Relaxed point defects in SbN9 (R-3)

Each is one defect in a periodic cell, named by the atoms that it adds and removes. Nearby atoms may have rearranged, and its site needn't be the most stable one. Unless it was free, the lattice is the bulk crystal's, which may come from another functional.

One interstitial Sb atom (N72Sb9, charge -1), loosely relaxed in r2SCAN+rVV10:
81
Lattice="-7.127 -4.1148 6.3738 0 8.2296 6.3738 -7.127 4.1148 -6.3738" pbc="T T T"
N -8.938 2.961 -4.535
N -5.182 3.045 -4.133
N -7.145 6.73 -4.056
N -8.041 5.637 -3.887
N -8.064 2.612 -3.761
N -5.558 4.157 -3.799
Sb -7.426 4.273 -2.428
N -9.846 4.569 -2.33
N -10.674 4.113 -1.551
N -12.187 0.66 -0.988
N -4.448 0.574 -0.851
N -9.168 1.786 -0.889
N -4.279 3.632 -0.888
N -8.075 6.93 -0.893
N -11.441 3.701 -0.81
Sb -13.968 0.67 0.451
N -6.588 2.494 0.757
N -8.933 4.461 0.758
N -6.034 5.482 0.863
N -13.497 2.53 1.351
N -7.306 2 1.511
N -1.823 5.056 1.483
N -3.647 7.949 1.522
N -12.386 5.127 1.649
N -5.264 5.05 1.598
N -8.936 5.279 1.563
N -4.845 10.252 1.846
N -5.429 -0.049 2.188
N -8.059 1.475 2.309
N -1.806 5.97 2.286
N -11.468 7.754 2.284
N -4.452 4.584 2.379
N -11.533 4.748 2.439
N -8.923 6.15 2.415
N -4.377 7.539 2.413
Sb -3.292 1.998 2.604
Sb -10.662 2.142 2.752
Sb -7.063 8.163 2.794
Sb -7.12 -0.235 3.528
Sb -3.465 6.008 3.651
Sb -10.689 6.298 3.69
N -9.928 0.483 3.909
N -5.149 2.039 3.878
N -9.632 3.571 3.959
N -2.598 3.557 3.957
N -6.302 6.556 3.991
N -8.899 8.207 3.981
N -12.247 2.204 4.241
N -6.308 9.515 4.246
N -10.704 0.004 4.72
N -5.219 2.923 4.705
N -8.842 3.06 4.741
N -1.747 3.181 4.743
N -7.097 6.085 4.788
N -9.028 9.144 4.754
N -5.982 -2.751 4.937
N -12.381 3.243 4.854
N -5.351 9.125 4.892
N -9.015 -2.214 5.125
N -0.731 5.86 5.228
N -8.099 2.601 5.482
N -5.305 3.769 5.486
N -12.544 4.209 5.459
N -7.825 5.625 5.545
N -9.781 7.527 7.011
N -8.936 0.084 7.091
N -10.1 4.247 7.067
N -2.785 4.523 7.107
N -5.286 6.354 7.064
N -6.061 1.351 7.278
N -2.598 7.441 7.458
N -8.956 7.175 7.727
N -5.363 7.243 7.791
N -3.533 4.089 7.86
N -8.09 6.743 8.465
Sb -6.888 4.314 8.808
N -8.795 4.184 10.02
N -6.219 5.853 10.048
N -6.236 2.728 10.186
N -8.933 5.124 10.765
N -7.076 2.219 10.905
